Relaxed point defects in CuGa3As2Se2 (P-4m2)

Each is one defect in a periodic cell, named by the atoms that it adds and removes. Nearby atoms may have rearranged, and its site needn't be the most stable one. Unless it was free, the lattice is the bulk crystal's, which may come from another functional.

One Se vacancy (As16Cu8Ga24Se15, charge +2), relaxed in r2SCAN:
63
Lattice="7.9524 7.9524 0 -7.9524 7.9524 0 0 0 11.2825" pbc="T T T"
Cu -0.002 4.401 0.393
Cu -0.002 15.48 0.397
Se 2.065 3.969 1.348
Se -5.889 7.967 1.35
Se -2.056 3.961 1.351
Se -1.962 7.953 1.35
Se 1.977 7.953 1.357
Se 5.898 7.976 1.355
Se -1.959 11.935 1.35
Se 1.974 11.937 1.359
Ga -5.956 5.967 2.803
Ga -1.99 5.965 2.795
Ga 1.996 5.969 2.801
Ga 5.962 5.969 2.796
Ga -5.953 9.945 2.812
Ga -1.977 9.944 2.796
Ga 1.98 9.944 2.804
Ga 5.948 9.946 2.818
As 0.002 1.992 4.189
As -3.969 5.971 4.208
As 0.002 5.96 4.203
As 3.982 5.968 4.207
As -3.963 9.948 4.21
As 0 9.943 4.216
As 3.967 9.943 4.222
As 0.002 13.929 4.204
Ga -0.003 0.025 5.604
Ga -0.005 3.959 5.603
Ga -0.001 7.947 5.625
Ga 3.955 7.947 5.626
Ga -3.953 7.954 5.617
Ga -3.955 11.94 5.619
Ga 0 11.94 5.624
Ga 3.954 11.942 5.624
As 1.982 4.017 7.042
As -5.967 7.919 7.043
As -1.984 4.016 7.052
As 1.976 7.946 7.062
As 5.971 7.922 7.053
As -1.979 7.954 7.059
As -1.978 11.935 7.057
As 1.977 11.941 7.062
Ga -5.475 9.945 8.184
Ga 5.476 9.946 8.206
Ga 5.94 5.946 8.491
Ga -5.953 5.953 8.495
Ga -2.015 5.99 8.492
Ga 2.003 5.981 8.496
Ga -1.906 9.945 8.457
Ga 1.9 9.944 8.454
Se -0.002 5.92 9.902
Se -3.982 5.971 9.933
Se 3.975 5.966 9.934
Se -3.884 9.944 9.935
Se 3.877 9.945 9.949
Se -0.003 13.966 9.903
Se -0.001 9.942 9.966
Cu -3.932 7.947 11.263
Cu -0.009 7.904 11.254
Cu 3.912 7.944 11.259
Cu -3.928 11.941 11.262
Cu 3.906 11.946 11.259
Cu -0.009 11.981 11.253

One Se vacancy (As16Cu8Ga24Se15, charge -2), loosely relaxed in r2SCAN:
63
Lattice="7.9524 7.9524 0 -7.9524 7.9524 0 0 0 11.2825" pbc="T T T"
Cu -0.006 4.116 0.044
Cu -0.004 15.766 0.049
Se -2.012 3.964 1.301
Se 2.016 3.966 1.307
Se -1.958 7.941 1.327
Se 1.998 7.943 1.328
Se -5.937 7.97 1.311
Se 5.944 7.971 1.305
Se -1.957 11.948 1.328
Se 1.994 11.944 1.331
Ga -1.986 1.993 2.777
Ga 1.965 1.994 2.803
Ga -2.003 5.96 2.783
Ga 1.982 5.977 2.804
Ga 5.946 5.974 2.784
Ga -1.995 9.945 2.766
Ga 1.992 9.942 2.775
Ga 1.984 13.911 2.806
As -0.015 1.993 4.21
As -3.967 5.948 4.222
As -0.015 5.946 4.196
As 3.982 5.99 4.223
As -3.977 9.944 4.181
As -0.003 9.943 4.174
As 3.983 9.945 4.196
As -0.016 13.944 4.195
Ga 3.921 3.976 5.636
Ga -4.031 7.962 5.638
Ga -0.011 7.95 5.606
Ga -0.014 11.938 5.603
Ga -3.916 3.947 5.693
Ga -0.022 3.989 5.686
Ga 7.931 7.949 5.686
Ga 4.036 7.991 5.694
As -2.003 7.966 7.025
As 1.976 7.97 7.031
As -2.005 11.926 7.023
As 1.975 11.917 7.027
As 1.975 3.888 7.089
As -5.979 8.049 7.09
As -1.95 3.823 7.183
As 6.003 8.114 7.182
Ga -2.015 5.924 8.369
Ga 2.017 5.931 8.374
Ga -5.935 6.003 8.371
Ga 5.944 6.014 8.37
Ga -2.04 9.947 8.481
Ga 1.974 9.944 8.49
Ga 1.574 1.992 8.857
Ga -1.41 1.995 9.264
Se 0.007 5.941 9.836
Se 0.012 13.946 9.838
Se -3.975 5.976 9.879
Se 3.981 5.959 9.877
Se -3.975 9.944 9.9
Se -0.026 9.942 9.899
Se 3.934 9.943 9.87
Cu 0 7.923 11.223
Cu -3.944 7.967 11.239
Cu 3.934 7.97 11.2
Cu -3.941 11.921 11.238
Cu 3.928 11.918 11.2
Cu -0.001 11.962 11.222

One As vacancy (As15Cu8Ga24Se16, charge -3), loosely relaxed in r2SCAN:
63
Lattice="7.9524 7.9524 0 -7.9524 7.9524 0 0 0 11.2825" pbc="T T T"
Cu -0.052 4.025 0.027
Cu -7.916 7.924 0.021
Cu -0.023 7.964 0.017
Cu -3.98 11.898 0.019
Cu 0.01 11.917 0.027
Cu -3.92 4.006 0.062
Cu -4.01 7.919 0.068
Se 1.988 4.085 1.326
Se 5.971 7.837 1.309
Se -1.98 7.927 1.396
Se -5.973 8.008 1.43
Se 1.993 8.008 1.357
Se -1.974 11.874 1.37
Se 2.016 11.946 1.379
Se -1.937 3.888 1.47
Ga -1.947 5.91 2.828
Ga -6 6.022 2.803
Ga 1.962 6.008 2.797
Ga -1.968 13.878 2.803
Ga -2.082 9.918 2.876
Ga 2.08 9.962 2.856
Ga -1.334 1.656 3.023
Ga 1.333 2.263 3.039
As 4.193 9.909 4.121
As -3.977 5.968 4.209
As 3.974 5.967 4.217
As 0.008 9.947 4.208
As -4.178 9.969 4.156
As 0.023 5.852 4.27
As -0.016 14.05 4.257
Ga -0.265 0.543 5.386
Ga 0.249 3.445 5.385
Ga -3.867 3.923 5.59
Ga -0.028 7.914 5.633
Ga -4.063 8.003 5.61
Ga 3.978 7.99 5.628
Ga -3.978 11.906 5.642
Ga 0.032 11.981 5.628
As -1.829 3.929 6.961
As -6.115 8.026 6.962
As -2.043 7.955 7.035
As 2.057 11.934 7.02
As 2.016 3.98 7.097
As 1.975 7.963 7.056
As 5.943 7.959 7.084
As -1.964 11.926 7.054
Ga -1.997 5.911 8.396
Ga -5.997 6.009 8.396
Ga -1.996 2.012 8.465
Ga 1.98 5.966 8.472
Ga 5.954 5.968 8.471
Ga -5.959 9.937 8.478
Ga -2.002 9.931 8.465
Ga 1.991 9.96 8.46
Se 3.971 5.942 9.936
Se -3.985 5.971 9.891
Se -0.027 5.99 9.901
Se -3.964 9.901 9.948
Se 0.001 9.942 9.913
Se 3.97 9.973 9.937
Se 0.012 13.888 9.907
Se -0.002 1.993 9.953
Cu 3.949 7.96 11.264

One As vacancy (As15Cu8Ga24Se16, charge +1), loosely relaxed in r2SCAN:
63
Lattice="7.9524 7.9524 0 -7.9524 7.9524 0 0 0 11.2825" pbc="T T T"
Cu -3.964 4.003 0.027
Cu 3.987 7.928 0.026
Cu 0.002 7.964 0.019
Cu 0 11.919 0.019
Se 1.971 4.001 1.297
Se -5.983 7.928 1.294
Se -1.954 3.947 1.388
Se 2.004 7.939 1.369
Se -1.966 7.952 1.374
Se 5.996 7.985 1.391
Se -1.965 11.933 1.377
Se 2.003 11.942 1.367
Ga -5.517 9.941 2.467
Ga -1.975 5.956 2.816
Ga 1.978 5.961 2.841
Ga 5.977 5.976 2.82
Ga -1.923 9.941 2.82
Ga 1.998 9.941 2.796
Ga 1.977 13.921 2.839
Ga -1.936 1.991 2.914
As -0.009 5.795 4.241
As -3.975 5.957 4.212
As 3.978 5.973 4.214
As 0.035 9.941 4.25
As 3.98 9.942 4.245
As -0.008 14.087 4.244
As -3.933 9.94 4.251
Ga -0.066 3.585 5.543
Ga -0.071 0.378 5.559
Ga 3.937 4.01 5.652
Ga -4.016 7.918 5.652
Ga -0.007 7.874 5.65
Ga 3.956 7.952 5.661
Ga 3.956 11.931 5.662
Ga -0.009 12.007 5.652
As -1.993 3.95 7.049
As 1.929 3.927 7.028
As -6.024 8.002 7.032
As 1.971 7.944 7.081
As -2.006 7.951 7.055
As 5.953 7.981 7.056
As -2.007 11.93 7.056
As 1.971 11.937 7.081
Ga 1.948 5.941 8.46
Ga -1.976 5.959 8.455
Ga -5.954 9.943 8.49
Ga -1.987 9.941 8.474
Ga 1.97 9.94 8.497
Ga 5.902 9.945 8.485
Ga -1.978 13.922 8.458
Ga 1.949 13.938 8.461
Se -0.025 1.988 9.904
Se -3.975 5.961 9.91
Se -0.011 5.981 9.934
Se 3.976 5.967 9.911
Se -3.962 9.943 9.932
Se -0.01 9.942 9.939
Se -0.01 13.902 9.934
Se 3.951 9.942 9.971
Cu -0.062 3.975 11.234
Cu 7.885 7.954 11.236
Cu -3.944 7.947 11.27
Cu -3.942 11.936 11.275

One As vacancy (As15Cu8Ga24Se16, charge -1), relaxed in r2SCAN:
63
Lattice="7.9524 7.9524 0 -7.9524 7.9524 0 0 0 11.2825" pbc="T T T"
Cu -3.976 4.005 0.048
Cu -3.925 7.941 0.014
Cu 3.972 7.925 0.045
Cu 0.004 7.983 0.033
Cu -3.921 11.941 0.013
Cu 0.004 11.9 0.033
Se -1.934 3.99 1.342
Se 2.013 4.028 1.288
Se -5.942 7.901 1.289
Se 6.016 7.94 1.341
Se -1.957 7.948 1.399
Se 1.998 7.945 1.391
Se -1.956 11.935 1.401
Se 2 11.937 1.39
Ga 1.424 1.989 2.678
Ga -1.305 1.987 2.793
Ga -1.957 5.935 2.826
Ga 1.953 5.923 2.816
Ga -6 6.006 2.816
Ga 5.994 5.996 2.826
Ga 2.095 9.941 2.841
Ga -2.097 9.941 2.862
As -4.261 9.94 4.119
As 4.265 9.941 4.102
As -3.979 5.965 4.205
As 3.972 5.964 4.206
As 0.004 9.941 4.219
As -0.003 5.72 4.285
As -0.005 14.162 4.284
Ga 3.913 3.94 5.594
Ga -0.006 7.868 5.632
Ga -4.039 7.988 5.594
Ga 4.016 8 5.591
Ga 4.015 11.882 5.591
Ga -0.006 12.015 5.63
Ga -0.05 0.529 5.676
Ga -0.05 3.453 5.677
As -2.024 7.963 7.02
As 2.009 7.963 7.026
As -2.023 11.919 7.019
As 2.008 11.918 7.026
As -2.006 3.949 7.1
As 1.966 3.936 7.08
As -5.986 7.994 7.08
As 5.948 7.98 7.1
Ga -1.999 5.977 8.448
Ga 1.973 5.975 8.446
Ga 5.953 5.952 8.448
Ga 1.974 13.907 8.446
Ga -5.929 9.941 8.54
Ga -1.989 9.942 8.451
Ga 1.969 9.941 8.464
Ga 5.899 9.941 8.542
Se -0.009 1.986 9.949
Se -3.976 5.969 9.918
Se -0.006 6.026 9.895
Se 3.976 5.961 9.918
Se -0.007 9.941 9.913
Se -0.005 13.854 9.893
Se -3.925 9.941 9.962
Se 3.921 9.941 9.984
Cu -0.001 4.036 11.244
Cu -0.002 15.841 11.246

One As vacancy (As15Cu8Ga24Se16, charge -2, atomic moments summing to 0.7 μB), relaxed in r2SCAN:
63
Lattice="7.9524 7.9524 0 -7.9524 7.9524 0 0 0 11.2825" pbc="T T T"
Cu -4 4 0.032
Cu -3.948 7.938 0.034
Cu 3.952 7.931 0.031
Cu -0.007 7.978 0.028
Cu -3.944 11.943 0.032
Cu -0.007 11.904 0.028
Se -1.967 3.997 1.327
Se 1.997 4.001 1.319
Se -5.959 7.934 1.323
Se 5.985 7.929 1.324
Se 1.983 7.949 1.393
Se -1.961 7.95 1.403
Se -1.96 11.931 1.404
Se 1.983 11.935 1.393
Ga -1.961 5.922 2.81
Ga 1.956 5.915 2.801
Ga -5.996 6.016 2.801
Ga 5.991 6.006 2.811
Ga -1.38 1.984 2.867
Ga 1.392 1.996 2.875
Ga -2.071 9.941 2.881
Ga 2.074 9.942 2.862
As -4.186 9.943 4.129
As 4.207 9.941 4.102
As -3.978 5.968 4.204
As 3.975 5.963 4.204
As 0.01 9.942 4.219
As -0.001 5.715 4.27
As -0.001 14.167 4.271
Ga -0.01 0.579 5.619
Ga -0.001 3.392 5.613
Ga 3.936 3.935 5.6
Ga -0.001 7.862 5.627
Ga -4.018 7.996 5.598
Ga 4.016 8 5.589
Ga 4.017 11.882 5.588
Ga -0.001 12.021 5.628
As -2.01 7.956 7.03
As 2.011 7.955 7.027
As -2.009 11.926 7.031
As 2.012 11.926 7.027
As -1.969 3.947 7.058
As 1.976 3.934 7.074
As -5.979 7.997 7.072
As 5.978 7.983 7.064
Ga -1.995 5.96 8.442
Ga 1.977 5.964 8.443
Ga 5.957 5.968 8.443
Ga 1.976 13.918 8.442
Ga -5.927 9.941 8.536
Ga -1.988 9.94 8.456
Ga 1.975 9.941 8.454
Ga 5.915 9.944 8.504
Se -0.012 1.987 9.947
Se -3.98 5.973 9.91
Se -0.002 6.015 9.894
Se 3.973 5.957 9.911
Se -0.001 9.941 9.912
Se -0.002 13.866 9.893
Se -3.925 9.94 9.969
Se 3.931 9.941 9.96
Cu -0.004 4.033 11.256
Cu -0.004 15.845 11.256

One As vacancy (As15Cu8Ga24Se16, charge -4, atomic moments summing to 0.6 μB), loosely relaxed in r2SCAN:
63
Lattice="7.9524 7.9524 0 -7.9524 7.9524 0 0 0 11.2825" pbc="T T T"
Cu -3.931 4.001 0.034
Cu -0.026 4.025 0.031
Cu 3.927 3.968 0.039
Cu -0.018 7.969 0.024
Cu -0.006 11.911 0.031
Cu 0.011 15.861 0.028
Cu -4.026 7.938 0.057
Se -1.956 3.964 1.426
Se 1.971 4.03 1.392
Se 5.969 7.874 1.355
Se -5.979 7.963 1.417
Se -1.991 7.965 1.383
Se 2.001 7.996 1.359
Se -1.994 11.883 1.369
Se 2.013 11.917 1.367
Ga -1.961 5.951 2.814
Ga 1.956 5.992 2.802
Ga -1.966 13.885 2.804
Ga 1.96 13.942 2.795
Ga -2.075 9.932 2.891
Ga 2.074 9.951 2.864
Ga -1.356 1.792 3.087
Ga 1.29 2.121 3.174
As 4.172 9.92 4.128
As -3.977 5.969 4.219
As 3.975 5.96 4.218
As -4.159 9.95 4.162
As 0.013 9.949 4.21
As -0.003 13.994 4.246
As 0.004 5.903 4.259
Ga -0.118 0.534 5.276
Ga 0.147 3.464 5.302
Ga -3.878 3.924 5.603
Ga -0.006 7.933 5.628
Ga -4.033 7.999 5.63
Ga 4.014 7.988 5.627
Ga -3.997 11.891 5.64
Ga 0.026 11.965 5.629
As -1.841 3.948 6.966
As -6.077 8.001 6.987
As 6.026 7.955 7.022
As 2.048 11.936 7.033
As 1.965 3.975 7.062
As -2.012 7.948 7.051
As 2.003 7.959 7.053
As -1.978 11.927 7.055
Ga -1.974 1.995 8.422
Ga -2.002 5.904 8.421
Ga -5.993 6.01 8.418
Ga 1.983 1.988 8.464
Ga 1.979 5.951 8.46
Ga 5.948 5.992 8.453
Ga -2.008 9.934 8.465
Ga 2.004 9.954 8.458
Se 3.967 5.949 9.929
Se -3.991 5.983 9.907
Se -0.015 5.994 9.909
Se -3.975 9.928 9.947
Se 0.006 9.941 9.907
Se 3.994 9.96 9.918
Se -0.001 13.882 9.908
Se -0.006 1.987 9.955
Cu 3.974 7.96 11.275

One Cu vacancy (As16Cu7Ga24Se16, charge -1), relaxed in r2SCAN:
63
Lattice="7.9524 7.9524 0 -7.9524 7.9524 0 0 0 11.2825" pbc="T T T"
Cu 0.006 7.955 0.001
Cu -4.03 7.952 0.053
Cu 4.036 7.953 0.051
Se -1.967 3.976 1.347
Se 1.999 3.972 1.349
Se -1.973 7.954 1.348
Se 2.019 7.952 1.348
Se 6.083 7.954 1.306
Se -1.965 11.932 1.347
Se -6.017 7.956 1.361
Se 1.998 11.936 1.35
Ga -5.953 5.999 2.791
Ga -1.989 5.96 2.797
Ga 1.993 5.958 2.798
Ga 5.978 6.01 2.765
Ga -5.953 9.911 2.791
Ga -1.988 9.947 2.797
Ga 1.994 9.947 2.796
Ga 5.978 9.898 2.765
As 0.006 1.993 4.212
As -3.97 5.965 4.217
As 0.003 5.967 4.21
As 3.992 5.966 4.198
As -3.97 9.943 4.216
As 0.004 9.941 4.21
As 3.992 9.942 4.198
As 0.006 13.914 4.211
Ga -3.975 3.974 5.637
Ga -0.007 3.977 5.639
Ga 3.978 3.981 5.637
Ga -3.985 7.955 5.647
Ga -0.006 7.954 5.64
Ga 3.977 7.954 5.63
Ga 7.947 7.954 5.638
Ga -0.008 11.931 5.639
As -1.992 3.976 7.069
As 1.986 3.975 7.064
As -5.971 7.955 7.07
As -1.99 7.954 7.07
As 1.987 7.954 7.059
As 5.956 7.956 7.064
As -1.992 11.933 7.071
As 1.985 11.934 7.064
Ga -1.97 1.992 8.497
Ga 1.928 1.995 8.502
Ga -2 5.963 8.486
Ga 1.985 5.965 8.476
Ga -2.003 9.945 8.485
Ga 1.985 9.943 8.476
Ga -1.971 13.919 8.497
Ga 1.927 13.915 8.502
Se -0.022 1.922 9.944
Se -3.991 5.977 9.926
Se 0 5.962 9.93
Se 3.97 5.973 9.927
Se -3.992 9.931 9.927
Se -0.001 9.946 9.928
Se 3.971 9.934 9.927
Se -0.023 13.986 9.943
Cu -0.002 3.931 11.232
Cu -0.001 11.977 11.231
Cu -3.978 3.98 11.275
Cu 3.976 3.976 11.275

One Ga vacancy (As16Cu8Ga23Se16, charge -3), relaxed in r2SCAN:
63
Lattice="7.9524 7.9524 0 -7.9524 7.9524 0 0 0 11.2825" pbc="T T T"
Cu -0.009 3.969 -0.001
Cu -4.022 7.95 0.018
Cu -0.01 7.947 0.006
Cu -0.01 11.925 0
Se 2.016 7.951 1.35
Se -1.984 3.989 1.354
Se 2.003 3.99 1.354
Se -5.976 7.948 1.398
Se -1.988 7.95 1.365
Se 5.984 7.949 1.379
Se -1.984 11.911 1.354
Se 2.003 11.909 1.353
Ga -2.021 5.958 2.831
Ga 2.006 5.963 2.819
Ga -2.02 9.941 2.831
Ga 2.006 9.937 2.82
Ga -1.882 2.005 2.861
Ga 1.855 2.01 2.878
Ga -1.882 13.895 2.862
Ga 1.854 13.887 2.878
As -4.022 5.977 4.228
As -0.001 5.963 4.213
As 4.007 5.979 4.217
As -4.021 9.921 4.228
As -0.001 9.935 4.214
As 4.008 9.918 4.217
As -0.022 1.798 4.369
As -0.022 14.104 4.368
Ga -0.009 3.898 5.563
Ga 3.972 3.976 5.64
Ga 0.001 7.948 5.643
Ga 3.97 11.922 5.64
Ga -0.009 12.003 5.559
Ga -4.094 7.949 5.731
Ga 4.103 7.948 5.72
As -6.197 7.95 6.944
As 6.251 7.949 6.873
As 2.014 7.951 7.042
As 1.969 3.942 7.059
As -1.976 3.951 7.06
As -2.001 7.949 7.052
As -1.975 11.948 7.059
As 1.966 11.958 7.058
Ga 1.998 5.95 8.446
Ga -5.957 6.071 8.424
Ga 5.969 6.083 8.388
Ga -5.956 9.829 8.422
Ga 5.969 9.815 8.387
Ga 1.997 9.951 8.446
Ga -2.001 5.949 8.458
Ga -2.001 9.95 8.457
Se -0.002 1.991 9.904
Se -3.968 5.961 9.931
Se 0.006 5.962 9.909
Se 3.986 5.961 9.899
Se -3.968 9.937 9.93
Se 0.006 9.933 9.909
Se 3.986 9.935 9.899
Se -0.002 13.904 9.905
Cu 3.966 3.983 11.272
Cu 4.002 7.948 11.266
Cu 7.944 7.947 11.269
Cu 3.967 11.914 11.271

One interstitial Se atom (As16Cu8Ga24Se17, charge -2), loosely relaxed in r2SCAN:
65
Lattice="7.9524 7.9524 0 -7.9524 7.9524 0 0 0 11.2825" pbc="T T T"
Cu -3.968 7.942 0.01
Cu -3.965 11.933 0.004
Cu 0.049 4.289 0.362
Cu 0.042 15.583 0.378
Se 0.207 1.975 0.951
Se -2.13 4.205 1.411
Se 5.815 7.724 1.411
Se -1.965 8.007 1.367
Se 1.957 8.038 1.352
Se 1.964 11.831 1.359
Se -1.961 11.873 1.363
Se 2.179 4.326 1.504
Se -5.772 7.589 1.506
Ga -1.707 1.99 2.614
Ga 1.864 1.98 2.705
Ga -1.983 9.94 2.837
Ga 2.039 9.93 2.845
Ga -2.025 6.079 2.863
Ga 2.043 6.172 2.89
Ga 2.043 13.698 2.894
Ga -2.026 13.802 2.855
As 4.119 9.946 4.11
As 0.002 6.007 4.244
As -4.033 9.937 4.159
As 0.018 9.937 4.245
As -0.002 13.865 4.241
As -3.97 5.956 4.288
As 3.988 5.984 4.285
As 0.028 1.986 4.368
Ga 3.96 3.969 5.609
Ga -3.998 7.965 5.624
Ga 3.985 7.997 5.588
Ga 3.977 11.897 5.586
Ga -0.014 4.002 5.693
Ga -0.016 7.963 5.688
Ga -0.021 11.911 5.689
Ga -0.02 15.872 5.684
As -2.055 4.028 7.016
As 2.023 4.012 7.033
As -5.948 7.91 7.042
As 5.907 7.886 7.026
As -2.019 7.96 7.091
As 2.006 7.961 7.06
As -2.025 11.908 7.089
As 2 11.913 7.06
Ga 1.972 1.986 8.337
Ga 5.87 9.931 8.254
Ga -2.005 5.949 8.491
Ga -5.951 5.954 8.476
Ga 1.997 5.965 8.474
Ga 5.942 5.961 8.494
Ga -2.07 9.934 8.519
Ga 1.977 9.937 8.479
Se -0.093 2.136 9.414
Se -3.976 5.958 9.927
Se 0.007 5.958 9.94
Se 3.972 5.964 9.929
Se 3.986 9.937 9.887
Se -0.03 9.953 9.911
Se 0.006 13.949 9.932
Se -4.076 9.935 9.956
Cu -0.031 7.963 11.255
Cu 3.905 7.956 11.255
Cu -0.022 11.948 11.256
Cu 3.91 11.923 11.256

One interstitial Se atom (As16Cu8Ga24Se17, charge -1, atomic moments summing to 0.8 μB), loosely relaxed in r2SCAN:
65
Lattice="7.9524 7.9524 0 -7.9524 7.9524 0 0 0 11.2825" pbc="T T T"
Cu -3.964 11.924 0.004
Cu 0.019 4.049 0.104
Cu 0.046 15.661 0.294
Se 0.178 1.93 1.121
Se 1.968 8.036 1.35
Se -2.102 4.157 1.381
Se 2.134 4.266 1.447
Se 5.811 7.748 1.404
Se -1.957 8.003 1.359
Se 1.966 11.848 1.358
Se -1.967 11.872 1.359
Se -5.744 7.639 1.469
Ga -1.783 1.985 2.72
Ga 1.888 1.998 2.803
Ga -2.015 6.056 2.831
Ga -1.974 9.938 2.828
Ga 2.017 9.939 2.837
Ga -2.023 13.805 2.842
Ga 2.021 6.138 2.85
Ga 2.016 13.735 2.874
As -0.001 6.001 4.225
As -4.006 9.946 4.179
As 0.014 9.945 4.244
As 4.073 9.941 4.152
As -0.009 13.892 4.234
As -3.972 5.959 4.256
As 3.975 5.97 4.255
As 0.015 1.998 4.424
Ga 3.969 3.978 5.623
Ga -3.987 7.96 5.622
Ga 3.977 7.967 5.605
Ga 3.974 11.918 5.6
Ga -0.017 4.031 5.707
Ga -0.014 7.961 5.666
Ga -0.014 11.929 5.671
Ga -0.018 15.869 5.707
As -2.05 4.048 7.035
As 2.018 4.027 7.044
As 5.91 7.901 7.047
As -5.941 7.916 7.052
As -2.01 7.976 7.081
As 1.995 7.968 7.06
As -2.008 11.938 7.084
As 1.996 11.926 7.061
Ga 1.986 2 8.348
Ga 5.88 9.957 8.284
Ga -5.951 5.959 8.482
Ga -2.014 5.982 8.49
Ga 2.007 5.981 8.476
Ga 5.94 5.972 8.509
Ga 1.98 9.947 8.476
Ga -2.048 9.958 8.497
Se -0.072 2.062 9.525
Se -3.978 5.957 9.929
Se 0.004 5.968 9.929
Se 3.97 5.963 9.939
Se -4.047 9.945 9.934
Se -0.023 9.945 9.904
Se 3.985 9.945 9.892
Se 0.007 13.924 9.944
Cu 3.909 7.96 11.249
Cu -3.931 7.953 11.253
Cu -0.018 7.965 11.256
Cu -0.022 11.919 11.265
Cu 3.915 11.923 11.267

One interstitial As atom (As17Cu8Ga24Se16, charge +1), loosely relaxed in r2SCAN:
65
Lattice="7.9524 7.9524 0 -7.9524 7.9524 0 0 0 11.2825" pbc="T T T"
Cu -0.025 4.043 0.009
Cu 3.927 3.989 0.034
As -5.927 9.238 0.757
Se -5.946 6.914 0.906
Se -1.994 3.998 1.346
Se 2.008 8.002 1.31
Se 1.973 4.233 1.394
Se -2.003 7.981 1.355
Se 6.005 7.983 1.355
Se 1.979 11.781 1.37
Se -1.992 11.944 1.35
Ga -1.986 2.021 2.811
Ga -1.982 5.976 2.794
Ga 5.953 5.979 2.791
Ga 1.991 6.142 2.837
Ga 2 9.87 2.827
Ga -1.974 9.971 2.814
Ga 2.012 2.258 2.923
Ga 1.995 13.636 2.981
As -0.003 2.023 4.231
As -3.945 5.984 4.247
As -0.002 6.006 4.216
As 3.981 6.008 4.22
As -3.948 9.988 4.244
As 0.011 9.952 4.222
As 3.986 9.956 4.224
As -0.032 13.927 4.239
Ga 0.001 0.027 5.646
Ga -0.006 4.009 5.636
Ga 3.987 4.016 5.649
Ga -0.008 7.974 5.642
Ga 3.98 7.979 5.644
Ga -3.966 3.992 5.65
Ga -4.002 7.991 5.654
Ga -0.014 11.938 5.651
As -1.982 4.005 7.046
As -1.987 7.98 7.039
As 1.987 4.01 7.054
As -5.976 7.975 7.079
As 1.986 7.974 7.055
As 5.955 7.983 7.051
As 1.987 11.943 7.057
As -1.99 11.967 7.06
Ga -1.937 5.996 8.426
Ga 5.918 5.997 8.445
Ga -1.912 9.964 8.422
Ga 5.896 9.977 8.428
Ga 1.967 2.024 8.462
Ga 1.988 5.994 8.469
Ga 1.989 9.954 8.466
Ga 1.978 13.924 8.467
Se -3.905 5.946 9.849
Se -3.899 10.008 9.843
Se -0.082 2.067 9.873
Se 0.005 6.004 9.91
Se 3.968 5.977 9.92
Se 0.016 9.966 9.915
Se 3.963 9.959 9.916
Se -0.063 13.917 9.876
Cu 0.024 0.062 11.222
Cu -3.99 7.989 11.19
Cu -0.028 7.984 11.274
Cu 4.006 7.966 11.262
Cu -0.031 11.938 11.274
Cu 3.948 11.935 11.281

One interstitial As atom (As17Cu8Ga24Se16, charge +3), loosely relaxed in r2SCAN:
65
Lattice="7.9524 7.9524 0 -7.9524 7.9524 0 0 0 11.2825" pbc="T T T"
Cu -3.944 3.979 0.023
Cu 0.001 7.953 0.009
Cu -3.946 11.921 0.021
Cu -7.924 7.953 0.095
Se -1.938 4.037 1.317
Se 2.029 4.033 1.323
Se 5.74 7.948 1.277
Se -5.674 7.951 1.328
Se -1.938 11.865 1.316
Se 2.03 11.865 1.324
Se 1.99 7.949 1.388
Se -1.947 7.952 1.39
As 0.005 0.005 2.509
Ga -2.108 2.168 2.825
Ga 2.131 2.166 2.841
Ga -1.968 5.968 2.822
Ga 1.991 5.967 2.825
Ga -1.965 9.935 2.822
Ga 1.991 9.929 2.825
Ga -2.108 13.734 2.827
Ga 2.125 13.733 2.842
As 0.017 2.026 4.189
As 0.013 5.988 4.223
As 0.014 9.915 4.224
As 0.014 13.878 4.188
As -3.91 5.949 4.275
As 3.939 5.957 4.277
As 3.941 9.943 4.277
As -3.907 9.95 4.276
Ga -3.963 3.972 5.704
Ga 0.011 4.086 5.708
Ga -3.97 7.95 5.677
Ga -7.947 7.951 5.71
Ga 0.007 7.951 5.681
Ga 3.98 7.95 5.687
Ga 0.009 11.821 5.707
Ga -3.963 11.93 5.703
As -1.967 3.955 7.102
As 1.99 3.969 7.093
As -1.981 7.948 7.08
As 5.964 7.949 7.097
As -5.948 7.95 7.092
As 1.992 7.952 7.088
As -1.969 11.945 7.102
As 1.989 11.935 7.091
Ga -1.97 1.972 8.513
Ga -5.965 5.968 8.496
Ga -1.964 5.969 8.486
Ga 1.98 5.966 8.489
Ga -5.964 9.934 8.494
Ga -1.962 9.929 8.482
Ga 1.98 9.938 8.487
Ga -1.973 13.927 8.514
Se -3.962 5.922 9.912
Se 3.979 5.925 9.925
Se 0.01 5.973 9.938
Se 0.012 9.93 9.937
Se -3.961 9.981 9.908
Se 3.98 9.976 9.923
Se 0.02 1.976 9.968
Se 0.019 13.927 9.97
Cu -3.731 7.953 11.105
Cu 3.733 7.951 11.086
Cu 0.033 3.984 11.259
Cu 0.033 11.92 11.26
